Relaxed crystal structures

CuCrF6 (R-3), relaxed in r2SCAN+U:
{"group": "R-3", "cell": {"a": 4.823, "c": 13.169}, "sites": [["Cu", "3a", 0, 0, 0], ["Cr", "3b", 0, 0, 0.5], ["F", "18f", 0.0033, 0.3615, 0.2492]]}

ZnCrF6 (R-3), relaxed in r2SCAN+U:
{"group": "R-3", "cell": {"a": 4.98, "c": 13.335}, "sites": [["Zn", "3a", 0, 0, 0], ["Cr", "3b", 0, 0, 0.5], ["F", "18f", 0.0199, 0.3844, 0.2462]]}

CrVF6 (R-3), relaxed in r2SCAN+U:
{"group": "R-3", "cell": {"a": 4.983, "c": 13.388}, "sites": [["V", "3a", 0, 0, 0], ["Cr", "3b", 0, 0, 0.5], ["F", "18f", 0.002, 0.3741, 0.249]]}

PdCrF6 (R-3), relaxed in r2SCAN+U:
{"group": "R-3", "cell": {"a": 4.925, "c": 13.675}, "sites": [["Pd", "3a", 0, 0, 0], ["Cr", "3b", 0, 0, 0.5], ["F", "18f", 0.0146, 0.3545, 0.247]]}
